Relaxed structures: I4/mmm In(101) on Pm-3m NdB6(111)

3 cells of In(101) on 1 of NdB6(111), with [13-1] along [10-1]; the film is strained by +1.8% and +1.2% in the plane and −2.5% along its normal. The learned potential PET-MAD placed the film on the substrate, for up to three pairs of terminations. DFT then relaxed up to 6 Å on each side of the interface, with the rest of the substrate held and the rest of the film rigid, and the same atoms of each slab alone.

The interface (30 B, 15 In and 5 Nd atoms), relaxed in r2SCAN+rVV10:
50
Lattice="5.8326 0 0 -2.9163 5.0511 0 0 0 38.4" pbc="T T F"
B 0.806 0.465 7.647
B 2.919 4.123 7.649
B 5.028 0.463 7.653
Nd -0.007 3.367 8.063
B 2.059 1.19 8.393
B 3.775 1.189 8.393
B 2.917 2.672 8.388
B 2.916 0.687 9.874
B 2.05 2.186 9.871
B 3.78 2.185 9.873
Nd -2.914 5.046 10.427
B -0.879 2.863 10.852
B 0.876 2.863 10.851
B -0.003 4.383 10.853
B 0 2.361 12.294
B -0.874 3.873 12.294
B 0.872 3.872 12.293
Nd 2.916 1.684 12.813
B 0.003 1.012 13.254
B -2.043 4.544 13.254
B 2.039 4.546 13.254
B 0.88 0.499 14.684
B 4.958 0.512 14.681
B 2.909 4.038 14.685
Nd 0.004 3.362 15.216
B 3.796 1.187 15.647
B 2.046 1.167 15.65
B 2.906 2.692 15.651
B 2.935 0.667 17.096
B 2.036 2.168 17.1
B 3.785 2.196 17.1
Nd 2.905 5.047 17.457
B 0.809 2.839 17.974
B -0.857 2.923 17.975
B 0.05 4.322 17.965
In 0.963 1.647 20.322
In 3.839 3.275 20.308
In 0.94 4.981 20.304
In -0.012 3.399 22.928
In 0.019 0.027 23.073
In 2.916 1.712 23.078
In 1.958 0.084 25.689
In -0.959 1.768 25.689
In 1.958 3.451 25.689
In 3.914 0.06 28.25
In 0.998 1.744 28.25
In -1.919 3.427 28.25
In 0.037 0.058 30.904
In 2.953 1.742 30.904
In 0.037 3.425 30.904

The slab of Pm-3m NdB6(111) alone (30 B and 5 Nd atoms), relaxed in r2SCAN+rVV10:
35
Lattice="5.8326 0 0 -2.9163 5.0511 0 0 0 24" pbc="T T F"
B 0.806 0.465 6.855
B 5.028 0.463 6.861
B 2.919 4.123 6.857
Nd -0.007 3.367 7.271
B 2.059 1.19 7.6
B 3.775 1.189 7.601
B 2.917 2.672 7.596
B 2.916 0.687 9.082
B 2.05 2.186 9.079
B 3.78 2.185 9.081
Nd -2.914 5.046 9.635
B -0.879 2.863 10.06
B 0.876 2.863 10.059
B -0.003 4.383 10.061
B 0 2.361 11.502
B -0.874 3.873 11.502
B 0.872 3.872 11.501
Nd 2.916 1.684 12.021
B 0.002 1.015 12.465
B -2.039 4.545 12.465
B 2.039 4.543 12.465
B 0.886 0.509 13.893
B 4.955 0.507 13.894
B 2.919 4.03 13.893
Nd 0.003 3.366 14.338
B 2.045 1.174 14.872
B 3.799 1.175 14.872
B 2.922 2.693 14.872
B 2.922 0.676 16.328
B 2.053 2.182 16.328
B 3.792 2.183 16.327
Nd -2.914 5.05 16.591
B -0.803 2.898 17.113
B 0.814 2.898 17.11
B 0.005 4.298 17.113

The strained slab of I4/mmm In(101) alone (15 In atoms), relaxed in r2SCAN+rVV10:
15
Lattice="5.8326 0 0 -2.9163 5.0511 0 0 0 24" pbc="T T F"
In 3.83 0.041 6.752
In 0.914 1.725 6.752
In 3.83 3.409 6.752
In 5.771 0.013 9.443
In 2.855 1.697 9.443
In -0.062 3.38 9.443
In 1.894 0.011 11.993
In 4.81 1.695 11.993
In 1.894 3.379 11.993
In 0.934 1.671 14.554
In 3.85 3.355 14.554
In 0.934 5.038 14.554
In 2.889 1.669 17.208
In -0.027 3.353 17.208
In 2.889 5.037 17.208
